Relaxed structures: amorphous SiO2/HfO2 with an oxide layer of 75% V and 25% Ra

Each slab has the added oxide between SiO2 below and HfO2 above. Learned potentials melted, quenched and relaxed it. DFT then relaxed only its middle, for up to 12 steps.

A slab (Hf24O113Ra2Si24V6), relaxed in r2SCAN:
169
Lattice="10.5 0 0 0 10.5 0 0 0 30" pbc="T T F"
O 3.533 9.895 5.24
O 1.272 0.677 5.329
O 3.287 2.171 5.296
O 3.229 7.18 5.59
O 9.991 2.781 5.683
Si 2.821 0.724 5.843
O 2.45 4.68 5.807
O 9.232 0.253 6.032
O 5.011 3.895 5.984
Si 0.002 1.269 6.09
O 7.404 2.807 6.139
Si 3.462 3.5 6.203
Si 3.416 8.642 6.271
Si 2.376 6.126 6.501
Si 8.826 3.444 6.611
O 8.62 5.064 6.71
O 0.836 6.633 6.663
Si 6.089 3.212 6.987
O 1.993 8.897 7.066
O 4.726 8.61 7.204
O 7.237 9.408 7.158
Si 8.752 9.887 7.332
O 3.221 0.674 7.449
O 6.768 6.92 7.403
O 9.786 8.64 7.504
O 0.48 1.343 7.65
Si 0.744 7.982 7.593
O 5.498 1.942 7.809
O 3.233 3.182 7.802
Si 7.53 5.58 7.825
Si 6.188 8.374 7.821
O 6.457 4.384 8.038
O 3.021 6.167 8.016
O 9.069 2.975 8.153
Si 3.953 1.817 8.351
O 8.807 0.345 8.651
Si 9.789 1.639 8.71
O 8.376 6.021 9.136
O 0.93 7.945 9.177
O 6.439 8.514 9.419
Si 3.295 5.91 9.616
O 4.648 6.748 9.816
O 3.826 1.396 9.905
O 3.69 4.421 10.149
O 10.213 1.925 10.236
O 4.206 9.296 10.222
Si 5.256 8.092 10.424
Si 8.793 5.835 10.674
O 2.141 6.401 10.675
Si 0.947 7.526 10.713
O 9.329 4.336 10.787
Si 4.372 0.236 10.925
O 9.991 6.88 11.104
O 5.928 0.556 11.283
Si 9.532 2.874 11.376
O 5.506 3.034 11.598
Si 4.192 3.98 11.638
O 7.437 5.926 11.567
O 1.349 8.829 11.634
O 8.082 2.221 11.777
O 5.682 7.78 11.951
Si 6.521 1.863 12.061
O 2.904 3.219 12.308
O 3.508 10.482 12.266
O 4.805 5.31 12.389
Si 6.123 6.287 12.451
O 1.28 0.949 12.58
O 0.117 3.101 12.563
Si 1.985 9.989 12.609
Si 1.575 2.507 12.967
O 6.375 1.556 13.645
O 6.642 6.251 13.99
O 9.385 5.237 14.081
O 1.851 9.455 14.131
O 1.738 2.792 14.563
O 9.024 7.906 14.596
V 8.315 6.264 14.721
O 3.832 7.671 14.8
O 6.648 9.169 14.846
O 8.595 0.482 15.207
V 7.137 1.488 15.225
V 2.974 8.911 15.399
V 8.137 9.209 15.419
O 7.679 2.969 15.567
O 4.442 3.173 15.56
O 4.056 10.27 15.804
V 2.88 3.044 15.979
Ra 10.122 3.769 16.328
Ra 5.067 5.827 16.336
O 8.064 5.755 16.285
O 6.241 0.985 16.618
O 2.462 4.517 16.798
O 2.264 8.452 16.86
O 2.507 1.732 16.991
O 8.071 8.735 17.038
O 5.364 8.534 17.208
V 5.084 10.109 17.244
O 3.859 10.286 18.583
O 1.083 3.231 18.763
O 8.89 3.243 18.767
O 6.413 3.278 18.82
O 1.135 6.646 18.752
O 3.66 6.629 18.757
O 6.401 6.613 18.752
O 6.374 10.311 18.762
O 3.634 3.249 18.928
O 8.87 6.672 18.915
O 1.304 10.218 18.865
O 8.867 10.341 18.948
Hf 2.258 8.348 18.976
Hf 2.297 1.539 19.071
Hf 2.329 4.936 19.097
Hf 7.663 8.422 19.063
Hf 7.585 1.525 19.218
Hf 7.575 4.98 19.252
Hf 4.978 6.729 20.296
Hf 10.268 6.698 20.347
Hf 10.303 10.213 20.335
Hf 5.002 3.244 20.353
Hf 10.236 3.224 20.35
Hf 4.998 10.219 20.373
O 0.867 8.424 20.514
O 6.129 8.476 20.474
O 0.841 1.501 20.57
O 6.127 1.472 20.621
O 0.882 4.948 20.591
O 3.579 1.377 20.732
O 6.124 4.997 20.663
O 3.582 8.521 20.655
O 8.803 1.581 20.822
O 8.838 4.927 20.826
O 3.586 5.011 20.78
O 8.853 8.477 20.766
O 4.726 3.228 22.454
O 9.979 3.222 22.47
O 4.727 6.729 22.45
O 9.978 6.724 22.471
O 4.725 10.23 22.453
O 9.977 10.221 22.468
O 2.198 6.727 22.648
O 2.198 10.225 22.649
O 2.201 3.228 22.652
O 7.452 3.23 22.659
O 7.455 6.732 22.659
O 7.451 10.234 22.66
Hf 3.318 1.477 22.935
Hf 3.317 4.979 22.934
Hf 3.317 8.477 22.932
Hf 8.569 1.48 22.954
Hf 8.569 4.98 22.955
Hf 8.569 8.483 22.953
Hf 0.738 3.224 24.049
Hf 5.979 3.231 24.042
Hf 0.737 6.725 24.049
Hf 5.979 6.732 24.039
Hf 0.736 10.223 24.048
Hf 5.977 10.232 24.042
O 4.688 1.484 24.41
O 9.946 1.474 24.423
O 4.686 4.984 24.409
O 9.941 4.973 24.428
O 4.686 8.482 24.406
O 9.942 8.481 24.427
O 1.888 1.474 24.467
O 7.129 1.484 24.477
O 1.884 4.979 24.467
O 7.126 4.982 24.472
O 1.886 8.472 24.467
O 7.126 8.483 24.473

A slab (Hf24O113Ra2Si24V6), relaxed in r2SCAN:
169
Lattice="10.5 0 0 0 10.5 0 0 0 30" pbc="T T F"
O 6.418 1.572 5.299
O 6.151 4.342 5.325
O 4.098 6.416 5.3
O 1.29 6.825 5.344
O 9.166 7.465 5.444
O 8.534 3.008 5.472
O 7.341 9.453 5.606
O 0.769 2.7 5.871
Si 6.956 3.012 5.868
O 10.021 4.987 5.934
Si 5.498 5.743 5.932
O 6.619 6.899 5.876
O 4.811 10.078 5.864
Si 2.75 7.057 6.039
Si 6.309 0.128 6.058
Si 10.364 6.546 6.074
Si 7.791 7.989 6.159
O 2.642 0.963 6.329
Si 9.867 3.431 6.279
O 2.774 8.665 6.27
Si 3.431 10.082 6.692
Si 2.055 2.389 6.827
O 3.116 3.634 6.847
O 5.06 5.32 7.439
O 2.64 6.227 7.433
O 6.863 2.955 7.501
O 6.517 0.387 7.643
O 10.346 6.828 7.685
Si 3.524 4.917 7.791
O 8.091 8.083 7.766
O 9.66 3.035 7.854
O 3.594 10.123 8.299
O 1.585 2.335 8.385
Si 6.589 1.735 8.528
Si 9.029 7.041 8.605
O 8.13 5.674 8.779
Si 0.209 2.87 9.073
O 5.191 2.04 9.268
O 3.399 4.588 9.344
O 7.67 1.393 9.684
O 0.2 4.27 9.935
Si 3.299 9.792 9.885
O 9.503 7.631 10.036
O 10.305 1.74 10.144
O 5.995 4.503 10.055
Si 7.265 5.477 10.13
O 3.775 8.306 10.393
O 1.758 9.939 10.396
O 6.763 6.981 10.469
Si 4.449 4.536 10.566
O 4.003 0.421 10.805
Si 4.819 1.787 10.834
O 7.069 9.636 11.03
Si 7.393 0.72 11.144
O 8.314 4.809 11.177
Si 9.921 4.637 11.332
O 4.121 3.15 11.358
O 4.287 5.846 11.447
Si 6.881 8.127 11.613
O 6.122 1.507 11.749
Si 10.069 1.769 11.734
Si 9.757 7.576 11.652
Si 4.033 7.41 11.756
O 10.443 6.078 11.9
Si 1.373 9.952 11.989
O 8.668 1.044 12.076
O 0.268 8.76 12.088
O 10.14 3.312 12.284
O 8.296 7.782 12.365
O 5.444 8.006 12.38
O 0.698 0.876 12.458
O 2.711 7.285 12.704
O 2.654 9.871 12.976
V 1.555 6.867 14.042
O 10.374 7.291 14.229
O 4.737 1.133 14.49
V 3.693 10.18 14.461
O 1.611 5.298 14.592
O 4.589 8.907 14.819
O 9.612 9.759 15.249
O 2.215 7.62 15.383
O 7.413 4.808 15.465
V 9.535 8.165 15.632
Ra 10.45 1.716 15.677
O 7.47 2.021 15.655
O 2.567 10.314 15.722
V 5.807 1.594 15.893
O 8.006 7.727 15.936
O 3.694 5.091 16.198
V 2.241 5.681 16.495
O 5.405 2.994 16.744
V 7.472 3.755 16.658
O 5.646 0.314 16.926
O 0.085 7.816 17.053
O 9.127 3.592 17.152
Ra 5.605 7.058 17.236
O 1.217 4.513 17.281
Hf 2.017 8.98 17.259
O 0.802 0.046 17.552
O 2.549 6.948 17.671
O 6.772 4.666 18.048
O 3.575 9.451 18.51
O 6.761 1.884 18.819
O 9.087 5.583 18.843
O 4.088 1.913 18.924
Hf 10.409 3.962 18.93
O 4.185 5.151 18.901
O 6.34 9.006 18.893
O 9.107 9.001 19.031
Hf 5.465 0.241 19.086
O 9.71 1.907 19.06
Hf 5.356 3.544 19.061
Hf 10.231 7.221 19.099
Hf 10.469 0.03 19.368
O 1.219 8.626 19.36
O 1.006 5.777 19.734
O 1.632 3.353 19.86
Hf 2.878 5.351 20.333
Hf 8.031 1.946 20.413
Hf 7.641 8.86 20.442
Hf 2.887 9.065 20.415
O 1.6 0.34 20.5
Hf 2.837 1.947 20.476
Hf 7.854 5.439 20.498
O 6.742 7.016 20.477
O 6.734 3.731 20.584
O 6.776 0.25 20.689
O 9.329 3.765 20.821
O 3.592 7.214 20.831
O 4.146 0.132 20.872
O 4.032 3.646 20.947
O 9.292 7.212 20.923
O 9.244 0.232 20.992
O 2.856 1.95 22.567
O 8.105 1.95 22.57
O 2.856 5.452 22.567
O 8.105 5.451 22.57
O 2.856 8.95 22.567
O 8.106 8.948 22.569
O 0.133 1.947 22.77
O 5.385 1.949 22.765
O 0.133 5.447 22.768
O 5.385 5.448 22.764
O 0.134 8.947 22.767
O 5.384 8.949 22.764
Hf 4.271 7.199 23.05
Hf 4.273 0.2 23.052
Hf 9.523 0.195 23.054
Hf 4.272 3.7 23.05
Hf 9.521 3.696 23.055
Hf 9.521 7.196 23.055
Hf 1.609 1.946 24.154
Hf 6.858 1.948 24.155
Hf 1.609 5.446 24.155
Hf 6.858 5.448 24.155
Hf 1.61 8.945 24.154
Hf 6.857 8.948 24.154
O 2.906 0.198 24.524
O 8.155 0.197 24.527
O 2.904 3.699 24.523
O 8.154 3.7 24.528
O 2.905 7.199 24.526
O 8.155 7.199 24.529
O 0.464 0.195 24.58
O 5.713 0.199 24.577
O 0.464 3.697 24.582
O 5.713 3.7 24.578
O 0.465 7.196 24.579
O 5.713 7.199 24.576

A slab (Hf24O113Ra2Si24V6), relaxed in r2SCAN:
169
Lattice="10.5 0 0 0 10.5 0 0 0 30" pbc="T T F"
O 2.559 4.74 5.22
O 4.433 6.752 5.233
O 5.259 4.156 5.289
O 10.474 4.151 5.556
Si 4.066 5.213 5.667
O 2.59 8.597 5.666
O 5.133 9.379 5.729
O 5.955 1.586 5.774
O 10.284 9.016 5.944
O 7.864 3.404 5.967
Si 4.122 8.143 6.072
Si 6.244 3.152 6.154
Si 1.242 4.993 6.171
O 0.971 6.608 6.202
O 7.634 10.082 6.23
Si 6.064 0.06 6.388
Si 1.165 8.214 6.374
Si 9.262 3.897 6.631
Si 8.955 9.348 6.87
O 3.843 5.244 7.266
O 9.126 5.378 7.273
O 8.441 7.936 7.444
O 5.896 3.523 7.699
O 1.379 4.453 7.723
O 4.256 7.725 7.671
O 9.848 2.943 7.846
O 5.434 0.229 7.887
O 1.408 8.662 7.907
O 6.817 6.023 8.047
Si 8.358 6.497 8.123
O 9.446 10.3 8.084
Si 3.867 6.323 8.46
Si 0.545 3.571 8.82
Si 6.134 4.733 8.761
O 7.527 1.393 9.199
Si 6.214 0.397 9.268
O 2.536 6.731 9.278
Si 2.138 8.317 9.302
Si 8.51 0.069 9.379
O 4.848 5.502 9.451
O 7.182 9.578 9.52
O 1.31 2.385 9.623
O 8.977 6.635 9.601
O 3.491 9.128 9.723
O 6.929 4.125 10.022
O 10.481 4.544 10.015
O 5.079 0.723 10.339
O 1.055 8.628 10.441
O 9.324 0.014 10.728
Si 9.665 5.741 10.768
Si 3.909 10.217 10.834
O 2.571 0.55 11.079
Si 1.658 1.865 11.127
Si 7.238 4.237 11.611
O 0.046 6.674 11.747
O 8.509 5.213 11.751
Si 0.798 8.081 11.936
O 2.481 2.962 11.978
O 0.406 1.444 12.063
Si 9.867 0.215 12.218
O 7.74 2.809 12.164
O 4.556 9.543 12.171
O 5.959 4.793 12.438
O 2.196 7.782 12.68
O 0.004 9.293 12.701
O 6.123 1.169 13.197
O 8.77 0.679 13.32
Si 7.591 1.835 13.445
O 4.416 6.636 13.59
V 2.933 2.68 13.678
V 5.054 10.341 13.698
Si 5.129 5.179 13.776
Si 3.195 7.656 13.929
O 3.709 1.207 14.01
O 3.875 4.123 14.026
O 6.109 9.491 14.518
O 1.631 2.735 14.636
O 3.624 9.116 14.556
O 7.749 2.549 14.872
O 5.995 4.978 15.1
O 10.14 5.821 15.319
O 2.456 7.243 15.319
O 5.81 1.529 16.284
Ra 9.801 1.048 16.406
Hf 6.699 3.607 16.38
Ra 2.33 4.798 16.491
V 3.25 8.567 16.455
V 9.435 6.012 16.749
O 8.574 7.518 16.89
O 4.327 9.956 16.897
O 8.21 4.781 16.957
O 7.46 10.097 17.159
V 5.874 0.244 17.312
O 4.194 7.437 17.25
O 1.885 8.845 17.429
O 0.646 2.967 17.499
O 5.119 3.668 17.654
O 7.774 2.401 17.892
O 0.347 6.146 17.879
Hf 7.988 8.466 18.574
O 9.798 9.482 18.629
O 5.668 1.115 18.903
O 6.029 9.147 18.904
O 2.709 4.049 19.042
Hf 0.759 7.882 19.039
O 6.22 6.597 19.145
O 2.726 1.499 19.176
O 9.71 1.566 19.317
Hf 1.042 2.754 19.336
Hf 4.429 2.859 19.343
O 2.655 6.943 19.275
Hf 4.587 7.743 19.31
V 8.075 2.664 19.512
O 9.039 4.044 19.642
O 9.358 7.237 19.56
O 6.544 3.499 19.962
O 1.113 9.438 20.398
Hf 9.749 0.008 20.52
O 4.22 9.387 20.543
O 7.932 9.501 20.505
Hf 2.609 5.384 20.618
Hf 6.074 10.486 20.587
Hf 2.678 0.214 20.72
O 0.857 4.285 20.71
Hf 6.113 5.358 20.705
Hf 9.722 5.632 20.706
O 4.344 4.234 20.85
O 7.804 1.467 20.985
O 4.48 1.412 21.148
O 4.479 6.696 21.113
O 0.907 6.772 21.085
O 0.945 1.388 21.161
O 7.862 6.199 21.276
O 2.657 0.226 22.788
O 6.155 0.227 22.788
O 9.659 0.227 22.788
O 2.655 5.477 22.786
O 6.157 5.478 22.786
O 9.658 5.477 22.785
O 2.657 2.752 22.98
O 6.157 2.753 22.982
O 9.654 2.753 22.98
O 2.656 8.004 22.978
O 6.157 8.004 22.981
O 9.656 8.003 22.98
Hf 0.905 1.638 23.269
Hf 4.406 1.637 23.27
Hf 7.905 1.638 23.271
Hf 0.905 6.888 23.268
Hf 4.406 6.889 23.268
Hf 7.906 6.889 23.269
Hf 2.657 4.224 24.369
Hf 6.157 4.224 24.369
Hf 9.656 4.224 24.369
Hf 2.656 9.473 24.37
Hf 6.157 9.474 24.371
Hf 9.657 9.474 24.371
O 0.907 0.268 24.745
O 4.406 0.268 24.746
O 7.906 0.267 24.745
O 0.905 5.518 24.742
O 4.405 5.518 24.742
O 7.908 5.517 24.742
O 0.905 3.077 24.792
O 4.406 3.077 24.795
O 7.906 3.076 24.798
O 0.907 8.326 24.794
O 4.405 8.326 24.794
O 7.907 8.325 24.796

A slab (Hf24O113Ra2Si24V6), relaxed in r2SCAN:
169
Lattice="10.5 0 0 0 10.5 0 0 0 30" pbc="T T F"
O 8.712 0.802 5.279
O 3.571 0.845 5.446
O 0.924 1.578 5.393
O 3.072 6.178 5.434
O 9.361 3.34 5.521
O 2.744 3.464 5.534
O 8.337 8.736 5.72
O 6.132 10.405 5.677
O 0.664 5.128 5.842
Si 9.87 1.815 5.858
O 8.807 6.131 5.93
O 4.128 8.732 5.904
Si 2.43 1.911 5.962
Si 7.721 10.218 6.022
Si 2.249 4.91 6.083
Si 4.583 10.281 6.203
Si 9.651 4.77 6.264
Si 3.612 7.319 6.491
Si 8.448 7.494 6.76
O 4.711 6.505 7.369
O 9.931 1.533 7.462
O 7.008 7.413 7.454
O 2.352 7.602 7.5
O 2.51 1.845 7.59
O 7.852 10.403 7.635
O 2.392 4.998 7.708
O 4.439 0.126 7.806
O 9.295 4.494 7.837
O 9.434 7.773 8.038
O 7.606 2.42 8.131
O 6.715 4.896 8.219
Si 6.062 6.389 8.229
Si 8.604 1.15 8.315
Si 2.115 6.365 8.539
Si 3.667 1.329 8.608
Si 7.96 3.932 8.589
O 4.771 2.489 8.984
O 0.627 6.3 9.152
Si 9.882 7.257 9.479
O 5.855 6.94 9.732
O 8.903 0.712 9.844
O 2.972 6.479 9.907
O 3.578 0.588 10.092
O 8.204 3.763 10.156
O 8.769 6.342 10.231
O 2.769 3.321 10.33
O 6.386 0.864 10.417
Si 4.428 3.367 10.362
O 5.138 4.751 10.576
O 10.283 8.416 10.574
O 0.194 3.069 10.797
Si 7.854 0.725 11.094
Si 4.879 0.857 11.079
Si 5.602 6.329 11.233
Si 9.172 3.269 11.328
Si 1.614 3.512 11.424
Si 2.671 6.341 11.502
O 4.738 2.375 11.634
Si 8.555 5.928 11.796
O 1.79 5.029 11.92
O 8.479 1.96 11.989
O 6.971 5.711 12.041
O 6.032 7.867 12.03
O 4.156 6.377 12.144
O 1.681 7.491 12.067
Si 0.151 8.013 12.12
O 7.679 9.952 12.079
O 9.24 4.541 12.319
O 4.966 10.272 12.262
O 9.424 7.045 12.63
Si 6.249 9.315 12.604
O 1.667 2.601 12.818
O 0.215 9.136 13.306
O 6.314 9.256 14.236
V 1.121 2.215 14.412
O 1.073 0.567 14.649
O 7.447 4.053 14.574
O 7.422 1.392 14.683
Ra 6.064 6.5 14.7
O 10.066 2.82 14.828
O 2.308 8.452 14.865
V 0.954 9.262 14.91
O 4.153 4.682 14.95
V 8.181 2.773 15.198
O 2.418 2.589 15.474
O 10.186 8.454 15.851
Hf 6.303 10.389 15.852
O 1.695 5.201 15.97
O 4.848 1.121 16.052
V 3.133 4.15 16.055
O 9.325 5.115 16.756
O 7.704 7.957 16.761
O 8.281 10.482 16.831
O 7.743 2.802 16.945
O 5.029 9.25 16.931
V 8.995 8.864 17.056
V 0.444 4.741 17.155
O 1.679 10.005 17.161
Hf 3.608 0.14 17.337
O 6.247 5.824 17.266
O 0.796 3.131 17.515
O 3.856 4.133 17.579
Hf 7.618 4.798 17.973
Hf 8.268 1.454 18.476
O 0.852 5.57 18.544
O 9.738 8.385 18.576
O 10.058 0.702 18.811
O 3.88 1.643 18.752
O 6.785 0.188 18.978
O 9.213 3.312 18.97
Ra 5.316 7.659 19.115
O 3.326 9.653 19.147
Hf 1.14 9.48 19.231
O 6.466 3.81 19.406
Hf 0.686 2.365 19.528
Hf 4.381 3.607 19.558
O 1.823 7.624 19.678
O 8.202 5.751 19.758
O 2.21 3.649 19.931
O 1.689 0.732 20.277
O 3.977 5.501 20.251
Hf 1.907 5.761 20.262
Hf 3.692 0.597 20.547
Hf 9.263 7.53 20.517
O 7.788 1.848 20.561
O 7.647 8.65 20.607
Hf 8.376 3.752 20.721
Hf 7.048 10.486 20.923
O 10.43 9.095 20.997
O 4.809 2.235 21.082
O 0.01 5.887 21.142
O 5.158 9.723 21.101
O 10.171 2.691 21.162
O 3.62 0.55 22.75
O 8.872 0.544 22.748
O 3.621 4.037 22.741
O 8.875 4.056 22.74
O 3.626 7.526 22.746
O 8.878 7.555 22.739
O 6.144 0.547 22.944
O 0.897 4.048 22.942
O 6.149 4.046 22.928
O 0.905 7.549 22.939
O 6.151 7.543 22.93
O 0.899 0.546 22.954
Hf 5.029 2.298 23.23
Hf 10.286 2.299 23.233
Hf 5.03 5.793 23.224
Hf 10.285 5.801 23.226
Hf 5.037 9.292 23.228
Hf 10.285 9.296 23.237
Hf 2.37 0.544 24.338
Hf 7.617 0.548 24.328
Hf 2.369 4.045 24.329
Hf 7.614 4.051 24.32
Hf 2.369 7.54 24.331
Hf 7.619 7.546 24.321
O 3.659 2.297 24.706
O 8.905 2.305 24.695
O 3.659 5.784 24.701
O 6.464 5.797 24.75
O 8.906 5.805 24.691
O 3.661 9.288 24.695
O 8.909 9.297 24.704
O 1.218 2.299 24.763
O 6.467 2.304 24.753
O 1.216 5.799 24.758
O 1.221 9.291 24.768
O 6.47 9.294 24.752

A slab (Hf24O113Ra2Si24V6), relaxed in r2SCAN:
169
Lattice="10.5 0 0 0 10.5 0 0 0 30" pbc="T T F"
O 4.519 5.859 5.215
O 4.384 8.617 5.317
O 6.736 7.377 5.354
O 4.951 3.143 5.55
O 8.844 5.83 5.692
Si 5.155 7.275 5.738
O 5.227 0.574 5.752
O 8.979 3.137 5.891
O 2.621 10.382 6.004
O 0.638 4.596 6.149
Si 4.517 4.554 6.206
Si 4.161 9.939 6.223
Si 8.043 7.101 6.289
O 8.569 0.456 6.398
Si 9.541 4.578 6.408
O 9.036 8.365 6.351
O 1.422 2.11 6.459
Si 5.426 1.963 6.567
Si 8.461 1.982 6.913
O 3.075 4.313 6.899
Si 1.598 0.597 7.04
Si 1.624 3.633 7.013
O 6.899 2.22 7.132
Si 9.264 9.726 7.187
O 0.322 10.137 7.232
O 5.689 4.797 7.313
O 5.017 7.252 7.364
O 7.51 6.721 7.787
O 4.508 1.939 7.921
O 4.37 9.854 7.863
O 9.303 4.631 8.041
Si 6.006 6.187 8.085
O 9.339 2.092 8.294
O 0.356 7.363 8.446
O 2.257 0.732 8.518
O 1.1 3.578 8.566
Si 3.866 0.668 8.704
O 8.564 9.489 8.655
Si 10.008 3.449 8.927
O 5.905 5.983 9.69
Si 0.151 7.309 9.958
Si 8.768 9.522 10.23
O 4.322 0.654 10.254
O 9.689 3.521 10.525
O 9.607 6.139 10.564
O 10.014 8.652 10.704
O 8.943 0.495 10.94
O 4.803 3.746 10.877
O 7.378 8.908 10.936
Si 5.135 5.382 10.951
O 1.427 6.979 10.959
O 3.31 8.892 11.007
O 3.884 6.328 11.27
Si 9.676 4.841 11.424
O 2.203 3.677 11.454
Si 3.899 10.29 11.537
Si 2.794 7.464 11.573
O 2.783 0.597 12.4
O 5.864 5.145 12.434
Si 9.163 0.691 12.532
Si 5.23 3.602 12.468
V 6.779 9.239 12.532
O 0.355 4.785 12.644
O 5.171 10.089 12.552
O 8.581 5.047 12.713
O 0.144 0.143 12.958
O 6.309 2.552 13.035
V 2.149 3.78 13.027
O 9.021 2.196 13.066
O 2.667 7.691 13.22
O 8.012 10.266 13.281
Si 1.549 0.751 13.421
O 3.89 3.431 13.413
O 6.669 7.919 13.381
O 1.402 2.356 13.702
Si 9.832 5.467 13.802
Hf 7.876 3.387 14.118
O 10.437 6.91 14.155
O 2.09 5.165 14.418
V 1.745 6.856 14.467
O 2.063 0.093 14.82
O 6.044 4.062 15.119
O 9.336 4.63 15.053
Ra 4.903 1.115 15.244
O 8.139 2.325 15.782
O 4.662 9.064 15.945
O 2.032 7.352 15.959
O 5.635 6.495 16.178
V 1.539 0.309 16.535
O 0.893 1.787 16.643
V 5.587 4.81 16.555
O 4.096 4.246 17.042
V 5.41 8.081 16.995
O 0.374 9.678 17.078
Si 7.759 2.409 17.343
O 6.971 3.914 17.393
Ra 0.43 4.383 17.428
O 6.879 8.777 17.372
O 2.998 0.226 17.462
O 7.087 1.021 17.713
O 8.699 2.854 18.64
O 4.61 8.057 18.583
O 2.366 2.942 18.849
O 5.562 5.628 18.812
O 8.866 8.34 18.928
O 1.966 8.296 18.972
Hf 0.168 9.294 19.035
Hf 7.385 9.928 19.075
O 1.953 5.516 19.239
O 5.459 3.076 19.285
Hf 3.746 4.358 19.307
O 8.963 5.515 19.3
Hf 3.428 9.792 19.309
O 5.364 10.432 19.277
O 9.294 0.287 19.428
Hf 7.186 4.491 19.453
O 1.425 0.212 19.74
Hf 5.374 7.082 20.402
Hf 8.891 1.914 20.53
Hf 1.989 1.985 20.507
Hf 2.111 7.005 20.48
Hf 8.709 7.086 20.471
Hf 5.398 1.589 20.571
O 7.229 0.713 20.735
O 3.599 0.693 20.787
O 3.855 5.86 20.782
O 0.156 7.963 20.85
O 7.055 8.457 20.754
O 7.01 5.936 20.88
O 0.158 2.837 20.974
O 7.365 3.231 21.025
O 3.69 8.413 20.956
O 3.636 3.213 21.06
O 1.927 7.213 22.631
O 5.42 7.209 22.635
O 8.919 7.21 22.632
O 1.931 1.957 22.656
O 5.423 1.955 22.657
O 8.918 1.955 22.658
O 1.927 4.484 22.841
O 8.923 4.481 22.847
O 1.93 9.74 22.829
O 5.432 9.738 22.832
O 8.927 9.739 22.83
O 5.423 4.482 22.852
Hf 0.176 3.369 23.139
Hf 3.675 3.366 23.143
Hf 7.172 3.368 23.145
Hf 0.178 8.624 23.11
Hf 3.679 8.621 23.111
Hf 7.178 8.62 23.114
Hf 1.93 0.7 24.234
Hf 5.43 0.7 24.236
Hf 8.928 0.699 24.235
Hf 1.927 5.962 24.22
Hf 5.423 5.962 24.227
Hf 8.925 5.962 24.222
O 0.177 1.995 24.609
O 3.677 1.994 24.618
O 7.172 1.996 24.619
O 0.174 7.254 24.581
O 3.672 7.253 24.589
O 7.172 7.254 24.59
O 3.681 10.05 24.648
O 0.179 10.051 24.648
O 0.177 4.814 24.656
O 3.671 4.811 24.664
O 7.175 4.814 24.662
O 7.182 10.051 24.653
